Relaxed crystal structures

LiGdAu2P2 (P-3m1), relaxed in r2SCAN:
{"group": "P-3m1", "cell": {"a": 4.199, "c": 7.252}, "sites": [["Li", "1a", 0, 0, 0], ["Gd", "1b", 0, 0, 0.5], ["Au", "2d", "1/3", "2/3", 0.2146], ["P", "2d", "1/3", "2/3", 0.7412]]}

KCaAu2P2 (P-3m1), relaxed in r2SCAN:
{"group": "P-3m1", "cell": {"a": 4.175, "c": 9.18}, "sites": [["K", "1a", 0, 0, 0], ["Ca", "1b", 0, 0, 0.5], ["Au", "2d", "1/3", "2/3", 0.2754], ["P", "2d", "1/3", "2/3", 0.7216]]}

AuCd4 (P-3m1), relaxed in r2SCAN:
{"group": "P-3m1", "cell": {"a": 2.985, "c": 13.44}, "sites": [["Au", "1a", 0, 0, 0], ["Cd", "2d", "1/3", "2/3", 0.1819], ["Cd", "2d", "1/3", "2/3", 0.6079]]}

AuHg (P-3m1), relaxed in r2SCAN:
{"group": "P-3m1", "cell": {"a": 2.936, "c": 11.082}, "sites": [["Au", "2d", "1/3", "2/3", 0.1097], ["Hg", "2d", "1/3", "2/3", 0.6468]]}

NaLiAu2P2 (P-3m1), relaxed in PBE:
{"group": "P-3m1", "cell": {"a": 4.124, "c": 8.147}, "sites": [["Li", "1a", 0, 0, 0], ["Na", "1b", 0, 0, 0.5], ["Au", "2d", "1/3", "2/3", 0.2221], ["P", "2d", "1/3", "2/3", 0.771]]}

LiCaAu2P2 (P-3m1), relaxed in r2SCAN:
{"group": "P-3m1", "cell": {"a": 4.13, "c": 7.824}, "sites": [["Li", "1a", 0, 0, 0], ["Ca", "1b", 0, 0, 0.5], ["Au", "2d", "1/3", "2/3", 0.2208], ["P", "2d", "1/3", "2/3", 0.7501]]}

NaLaAu2Si2 (P-3m1), relaxed in PBE:
{"group": "P-3m1", "cell": {"a": 4.296, "c": 8.398}, "sites": [["Na", "1a", 0, 0, 0], ["La", "1b", 0, 0, 0.5], ["Au", "2d", "1/3", "2/3", 0.2344], ["Si", "2d", "1/3", "2/3", 0.7458]]}

SrCaAu2Si2 (P-3m1), relaxed in r2SCAN:
{"group": "P-3m1", "cell": {"a": 4.252, "c": 8.897}, "sites": [["Ca", "1a", 0, 0, 0], ["Sr", "1b", 0, 0, 0.5], ["Au", "2d", "1/3", "2/3", 0.2361], ["Si", "2d", "1/3", "2/3", 0.76]]}

NaLaAu2Ge2 (P-3m1), relaxed in PBE:
{"group": "P-3m1", "cell": {"a": 4.555, "c": 7.226}, "sites": [["Na", "1a", 0, 0, 0], ["La", "1b", 0, 0, 0.5], ["Au", "2d", "1/3", "2/3", 0.2111], ["Ge", "2d", "1/3", "2/3", 0.775]]}

BaCaAu2Ge2 (P-3m1), relaxed in r2SCAN:
{"group": "P-3m1", "cell": {"a": 4.473, "c": 8.644}, "sites": [["Ca", "1a", 0, 0, 0], ["Ba", "1b", 0, 0, 0.5], ["Au", "2d", "1/3", "2/3", 0.213], ["Ge", "2d", "1/3", "2/3", 0.7756]]}

BaCaAu2Ge2 (P-3m1), relaxed in PBE:
{"group": "P-3m1", "cell": {"a": 4.656, "c": 7.912}, "sites": [["Ca", "1a", 0, 0, 0], ["Ba", "1b", 0, 0, 0.5], ["Au", "2d", "1/3", "2/3", 0.1919], ["Ge", "2d", "1/3", "2/3", 0.7968]]}

BaCaAu2Ge2 (P-3m1), no spin, relaxed in r2SCAN:
{"group": "P-3m1", "cell": {"a": 4.606, "c": 7.908}, "sites": [["Ca", "1a", 0, 0, 0], ["Ba", "1b", 0, 0, 0.5], ["Au", "2d", "1/3", "2/3", 0.1918], ["Ge", "2d", "1/3", "2/3", 0.7967]]}

CaLaAu2Ge2 (P-3m1), relaxed in r2SCAN:
{"group": "P-3m1", "cell": {"a": 4.414, "c": 8.25}, "sites": [["Ca", "1a", 0, 0, 0], ["La", "1b", 0, 0, 0.5], ["Au", "2d", "1/3", "2/3", 0.2325], ["Ge", "2d", "1/3", "2/3", 0.7443]]}

NaThAu2Ge2 (P-3m1), relaxed in PBE:
{"group": "P-3m1", "cell": {"a": 4.491, "c": 7.654}, "sites": [["Na", "1a", 0, 0, 0], ["Th", "1b", 0, 0, 0.5], ["Au", "2d", "1/3", "2/3", 0.2399], ["Ge", "2d", "1/3", "2/3", 0.7352]]}

NaThAu2Ge2 (P-3m1), relaxed in r2SCAN:
{"group": "P-3m1", "cell": {"a": 4.426, "c": 7.718}, "sites": [["Na", "1a", 0, 0, 0], ["Th", "1b", 0, 0, 0.5], ["Au", "2d", "1/3", "2/3", 0.2352], ["Ge", "2d", "1/3", "2/3", 0.7407]]}
